Relaxed crystal structures

Tl3ScF6 (P4/mnc), relaxed in r2SCAN:
{"group": "P4/mnc", "cell": {"a": 6.345, "c": 9.399}, "sites": [["Tl", "2a", 0, 0, 0], ["Tl", "4d", 0, 0.5, 0.25], ["Sc", "2b", 0, 0, 0.5], ["F", "4e", 0, 0, 0.2848], ["F", "8h", 0.209, 0.3717, 0]]}

Cs3ScF6 (P21/c), relaxed in r2SCAN:
{"group": "P2_1/n", "cell": {"a": 6.737, "b": 6.867, "c": 9.562, "beta": 89.5}, "sites": [["Sc", "2a", 0, 0, 0], ["Cs", "2d", 0, 0, 0.5], ["Cs", "4e", 0.5082, 0.9682, 0.2491], ["F", "4e", 0.0735, 0.0348, 0.2033], ["F", "4e", 0.7598, 0.1722, 0.0311], ["F", "4e", 0.1671, 0.2366, 0.9501]]}

CsTlF4 (I41/a), relaxed in r2SCAN:
{"group": "I4_1/a", "origin": 2, "cell": {"a": 6.427, "c": 11.717}, "sites": [["Tl", "4a", 0, 0.25, 0.125], ["Cs", "4b", 0, 0.25, 0.625], ["F", "16f", 0.1968, 0.0544, 0.2195]]}

CsGaF4 (I41/a), relaxed in r2SCAN:
{"group": "I4_1/a", "origin": 2, "cell": {"a": 6.101, "c": 13.055}, "sites": [["Ga", "4a", 0, 0.25, 0.125], ["Cs", "4b", 0, 0.25, 0.625], ["F", "16f", 0.1309, 0.0473, 0.2017]]}

TlPaF6 (Cmme), relaxed in r2SCAN:
{"group": "Cmme", "cell": {"a": 8.041, "b": 12.163, "c": 5.879}, "sites": [["Pa", "4b", 0.25, 0, 0.5], ["Tl", "4g", 0, 0.25, 0.9595], ["F", "8m", 0, 0.0689, 0.65], ["F", "16o", 0.3081, 0.1206, 0.7436]]}

Cs2TlF5 (P4/mmm), relaxed in r2SCAN:
{"group": "P4/mmm", "cell": {"a": 6.626, "c": 4.437}, "sites": [["Tl", "1a", 0, 0, 0], ["Cs", "2e", 0, 0.5, 0.5], ["F", "1b", 0, 0, 0.5], ["F", "4j", 0.2278, 0.2278, 0]]}

Cs2TlF5 (Cmcm), relaxed in r2SCAN:
{"group": "Cmcm", "cell": {"a": 9.632, "b": 9.349, "c": 8.775}, "sites": [["Tl", "4a", 0, 0, 0], ["Cs", "8g", 0.2491, 0.2543, 0.25], ["F", "4c", 0, 0.0433, 0.25], ["F", "8e", 0.2223, 0, 0], ["F", "8f", 0, 0.2258, 0.9674]]}

Cs2TlF5 (Immm), relaxed in r2SCAN:
{"group": "Immm", "cell": {"a": 6.266, "b": 9.262, "c": 14.323}, "sites": [["Cs", "8l", 0, 0.2506, 0.3405], ["Tl", "4i", 0, 0, 0.1214], ["F", "4e", 0.233, 0, 0], ["F", "8l", 0, 0.2275, 0.1286], ["F", "8m", 0.2427, 0, 0.2294]]}

Cs2TlF5 (Cmcm), relaxed in r2SCAN:
{"group": "Cmcm", "cell": {"a": 9.402, "b": 12.688, "c": 6.479}, "sites": [["Tl", "4c", 0, 0.1228, 0.25], ["Cs", "8g", 0.2568, 0.3582, 0.25], ["F", "4a", 0, 0, 0], ["F", "8f", 0, 0.2424, 0.0156], ["F", "8g", 0.2244, 0.1064, 0.25]]}
